Relaxed structures: Sc3SiC

In Sc3SiC, every Sc atom was replaced by Y, Zr or Hf. Each began in the structure of Sc3SiC, and the atoms and the lattice relaxed within its symmetry.

Sc3SiC (Pm-3m), relaxed in BEEF-vdW (VASP):
{"group": "Pm-3m", "cell": {"a": 4.422}, "sites": [["C", "1b", 0.5, 0.5, 0.5], ["Sc", "3c", 0, 0.5, 0.5], ["Si", "1a", 0, 0, 0]]}

Y3SiC (Pm-3m), unstable to distortion according to a learned potential, relaxed in LDA (GPAW):
{"group": "Pm-3m", "cell": {"a": 4.703}, "sites": [["C", "1b", 0.5, 0.5, 0.5], ["Si", "1a", 0, 0, 0], ["Y", "3c", 0, 0.5, 0.5]]}

Y3SiC (Pm-3m), unstable to distortion according to a learned potential, relaxed in BEEF-vdW (VASP):
{"group": "Pm-3m", "cell": {"a": 4.791}, "sites": [["C", "1b", 0.5, 0.5, 0.5], ["Si", "1a", 0, 0, 0], ["Y", "3c", 0, 0.5, 0.5]]}

Zr3SiC (Pm-3m), unstable to distortion according to a learned potential, relaxed in LDA (GPAW):
{"group": "Pm-3m", "cell": {"a": 4.392}, "sites": [["C", "1b", 0.5, 0.5, 0.5], ["Si", "1a", 0, 0, 0], ["Zr", "3c", 0, 0.5, 0.5]]}

Zr3SiC (Pm-3m), unstable to distortion according to a learned potential, relaxed in BEEF-vdW (VASP):
{"group": "Pm-3m", "cell": {"a": 4.471}, "sites": [["C", "1b", 0.5, 0.5, 0.5], ["Si", "1a", 0, 0, 0], ["Zr", "3c", 0, 0.5, 0.5]]}

Zr3SiC (Pm-3m), unstable to distortion according to a learned potential, relaxed in r2SCAN (GPAW):
{"group": "Pm-3m", "cell": {"a": 4.464}, "sites": [["C", "1b", 0.5, 0.5, 0.5], ["Si", "1a", 0, 0, 0], ["Zr", "3c", 0, 0.5, 0.5]]}

Hf3SiC (Pm-3m), unstable to distortion according to a learned potential, relaxed in PBEsol (VASP):
{"group": "Pm-3m", "cell": {"a": 4.375}, "sites": [["C", "1b", 0.5, 0.5, 0.5], ["Hf", "3c", 0, 0.5, 0.5], ["Si", "1a", 0, 0, 0]]}

Hf3SiC (Pm-3m), unstable to distortion according to a learned potential, relaxed in LDA (GPAW):
{"group": "Pm-3m", "cell": {"a": 4.348}, "sites": [["C", "1b", 0.5, 0.5, 0.5], ["Hf", "3c", 0, 0.5, 0.5], ["Si", "1a", 0, 0, 0]]}

Hf3SiC (Pm-3m), unstable to distortion according to a learned potential, relaxed in BEEF-vdW (VASP):
{"group": "Pm-3m", "cell": {"a": 4.415}, "sites": [["C", "1b", 0.5, 0.5, 0.5], ["Hf", "3c", 0, 0.5, 0.5], ["Si", "1a", 0, 0, 0]]}

Hf3SiC (Pm-3m), unstable to distortion according to a learned potential, relaxed in r2SCAN (GPAW):
{"group": "Pm-3m", "cell": {"a": 4.41}, "sites": [["C", "1b", 0.5, 0.5, 0.5], ["Hf", "3c", 0, 0.5, 0.5], ["Si", "1a", 0, 0, 0]]}

Y3SiC (Pm-3m), held on the lattice of Sc3SiC, relaxed in PBEsol (VASP):
{"group": "Pm-3m", "cell": {"a": 4.385}, "sites": [["C", "1b", 0.5, 0.5, 0.5], ["Si", "1a", 0, 0, 0], ["Y", "3c", 0, 0.5, 0.5]]}

Y3SiC (Pm-3m), held on the lattice of Sc3SiC, relaxed in LDA (GPAW):
{"group": "Pm-3m", "cell": {"a": 4.338}, "sites": [["C", "1b", 0.5, 0.5, 0.5], ["Si", "1a", 0, 0, 0], ["Y", "3c", 0, 0.5, 0.5]]}

Y3SiC (Pm-3m), held on the lattice of Sc3SiC, relaxed in BEEF-vdW (VASP):
{"group": "Pm-3m", "cell": {"a": 4.422}, "sites": [["C", "1b", 0.5, 0.5, 0.5], ["Si", "1a", 0, 0, 0], ["Y", "3c", 0, 0.5, 0.5]]}

Y3SiC (Pm-3m), held on the lattice of Sc3SiC, relaxed in r2SCAN (GPAW):
{"group": "Pm-3m", "cell": {"a": 4.421}, "sites": [["C", "1b", 0.5, 0.5, 0.5], ["Si", "1a", 0, 0, 0], ["Y", "3c", 0, 0.5, 0.5]]}
